Relaxed structures from a DFT study of NHNH adsorbed on Cu(111)

They can include metastable forms and reference structures, such as a clean host or a free molecule. Learned potentials proposed many of the starting structures, and made any amorphous part.

A slab (Cu64H2N2), relaxed in rev-vdW-DF2 with the first 32 atoms held:
68
Lattice="10.2041 0 0 -5.102 8.837 0 0 0 22.5" pbc="T T F"
Cu 1.276 0.736 6
Cu 3.826 0.736 6
Cu 6.378 0.736 6
Cu 8.929 0.736 6
Cu 0 2.946 6
Cu 2.551 2.946 6
Cu 5.102 2.946 6
Cu 7.653 2.946 6
Cu -1.276 5.155 6
Cu 1.275 5.155 6
Cu 3.826 5.155 6
Cu 6.378 5.155 6
Cu -2.551 7.364 6
Cu 0 7.364 6
Cu 2.551 7.364 6
Cu 5.102 7.364 6
Cu 0 0 8.083
Cu 2.551 0 8.083
Cu 5.102 0 8.083
Cu 7.653 0 8.083
Cu -1.276 2.209 8.083
Cu 1.275 2.209 8.083
Cu 3.826 2.209 8.083
Cu 6.378 2.209 8.083
Cu -2.551 4.418 8.083
Cu 0 4.418 8.083
Cu 2.551 4.418 8.083
Cu 5.102 4.418 8.083
Cu -3.827 6.628 8.083
Cu -1.276 6.628 8.083
Cu 1.276 6.628 8.083
Cu 3.826 6.628 8.083
Cu 2.526 1.498 10.132
Cu 1.247 3.707 10.132
Cu 3.797 3.706 10.13
Cu -2.578 5.909 10.147
Cu -0.025 5.905 10.137
Cu 2.523 5.915 10.133
Cu 5.074 5.903 10.135
Cu -3.852 8.115 10.147
Cu -1.305 8.115 10.15
Cu -0.031 1.485 10.152
Cu 5.084 1.482 10.157
Cu 7.625 1.474 10.197
Cu -1.322 3.683 10.166
Cu 6.371 3.682 10.168
Cu 1.243 8.138 10.177
Cu 3.8 8.14 10.175
Cu 1.285 0.75 12.193
Cu 3.748 0.751 12.195
Cu 0.003 3.007 12.17
Cu 2.512 2.975 12.202
Cu 5.019 3.004 12.172
Cu -1.312 5.181 12.202
Cu 1.246 5.186 12.206
Cu 3.782 5.185 12.209
Cu 6.335 5.184 12.207
Cu -2.588 7.371 12.218
Cu -0.061 7.357 12.202
Cu 2.516 7.365 12.189
Cu 5.088 7.358 12.202
Cu 6.234 0.705 12.284
Cu 9.005 0.711 12.273
Cu 7.612 3.003 12.296
N 6.948 1.617 13.861
N 8.304 1.637 13.857
H 6.524 2.146 14.638
H 8.719 2.161 14.641

A slab (Cu64H2N2), relaxed in rev-vdW-DF2 with the first 32 atoms held:
68
Lattice="10.2041 0 0 -5.102 8.837 0 0 0 22.5" pbc="T T F"
Cu 1.276 0.736 6
Cu 3.826 0.736 6
Cu 6.378 0.736 6
Cu 8.929 0.736 6
Cu 0 2.946 6
Cu 2.551 2.946 6
Cu 5.102 2.946 6
Cu 7.653 2.946 6
Cu -1.276 5.155 6
Cu 1.275 5.155 6
Cu 3.826 5.155 6
Cu 6.378 5.155 6
Cu -2.551 7.364 6
Cu 0 7.364 6
Cu 2.551 7.364 6
Cu 5.102 7.364 6
Cu 0 0 8.083
Cu 2.551 0 8.083
Cu 5.102 0 8.083
Cu 7.653 0 8.083
Cu -1.276 2.209 8.083
Cu 1.275 2.209 8.083
Cu 3.826 2.209 8.083
Cu 6.378 2.209 8.083
Cu -2.551 4.418 8.083
Cu 0 4.418 8.083
Cu 2.551 4.418 8.083
Cu 5.102 4.418 8.083
Cu -3.827 6.628 8.083
Cu -1.276 6.628 8.083
Cu 1.276 6.628 8.083
Cu 3.826 6.628 8.083
Cu 2.519 1.495 10.136
Cu 1.25 3.698 10.128
Cu 3.8 3.698 10.135
Cu -2.582 5.911 10.149
Cu -0.02 5.902 10.135
Cu 2.525 5.905 10.129
Cu 5.067 5.908 10.136
Cu -3.855 8.118 10.147
Cu -1.307 8.118 10.148
Cu -0.055 1.483 10.166
Cu 5.09 1.477 10.177
Cu 7.611 1.498 10.199
Cu -1.312 3.697 10.158
Cu 6.368 3.691 10.177
Cu 1.244 8.124 10.158
Cu 3.79 8.142 10.166
Cu 1.244 0.756 12.205
Cu 3.754 0.752 12.205
Cu 0.015 2.99 12.168
Cu 2.521 2.968 12.206
Cu 5.044 2.978 12.191
Cu -1.298 5.218 12.193
Cu 1.247 5.172 12.2
Cu 3.792 5.17 12.206
Cu 6.327 5.212 12.205
Cu 2.521 7.327 12.17
Cu -2.601 7.393 12.22
Cu -0.065 7.352 12.193
Cu 5.069 7.382 12.205
Cu 6.251 0.684 12.275
Cu 8.914 0.744 12.292
Cu 7.635 3.086 12.28
N 7.394 0.84 13.865
N 8.076 2.011 13.864
H 7.656 0.204 14.631
H 8.753 2.101 14.635

A slab (Cu64H2N2), relaxed in rev-vdW-DF2 with the first 32 atoms held:
68
Lattice="10.2041 0 0 -5.102 8.837 0 0 0 22.5" pbc="T T F"
Cu 1.276 0.736 6
Cu 3.826 0.736 6
Cu 6.378 0.736 6
Cu 8.929 0.736 6
Cu 0 2.946 6
Cu 2.551 2.946 6
Cu 5.102 2.946 6
Cu 7.653 2.946 6
Cu -1.276 5.155 6
Cu 1.275 5.155 6
Cu 3.826 5.155 6
Cu 6.378 5.155 6
Cu -2.551 7.364 6
Cu 0 7.364 6
Cu 2.551 7.364 6
Cu 5.102 7.364 6
Cu 0 0 8.083
Cu 2.551 0 8.083
Cu 5.102 0 8.083
Cu 7.653 0 8.083
Cu -1.276 2.209 8.083
Cu 1.275 2.209 8.083
Cu 3.826 2.209 8.083
Cu 6.378 2.209 8.083
Cu -2.551 4.418 8.083
Cu 0 4.418 8.083
Cu 2.551 4.418 8.083
Cu 5.102 4.418 8.083
Cu -3.827 6.628 8.083
Cu -1.276 6.628 8.083
Cu 1.276 6.628 8.083
Cu 3.826 6.628 8.083
Cu -0.034 1.491 10.143
Cu 2.522 1.493 10.139
Cu 5.068 1.492 10.148
Cu 7.616 1.491 10.139
Cu -1.31 3.701 10.148
Cu 3.794 3.696 10.137
Cu 6.342 3.698 10.137
Cu -2.584 5.912 10.143
Cu -0.034 5.911 10.148
Cu 2.517 5.912 10.144
Cu -1.311 8.121 10.144
Cu 1.243 8.121 10.143
Cu 1.242 3.701 10.15
Cu 5.066 5.932 10.177
Cu -3.879 8.111 10.178
Cu 3.811 8.11 10.179
Cu 1.247 0.789 12.181
Cu 3.788 0.761 12.208
Cu 6.333 0.761 12.205
Cu 8.875 0.79 12.184
Cu -0.042 2.974 12.213
Cu 2.51 2.969 12.214
Cu 5.06 2.968 12.211
Cu 7.61 2.969 12.21
Cu 3.77 5.149 12.178
Cu -1.313 5.176 12.209
Cu 1.229 5.177 12.211
Cu 6.351 5.15 12.179
Cu -2.572 7.386 12.197
Cu -0.042 7.388 12.21
Cu 2.489 7.383 12.197
Cu 5.06 7.39 12.366
N 5.065 7.417 14.346
H 4.973 5.6 14.707
H 5.112 8.345 14.806
N 5.02 6.515 15.214
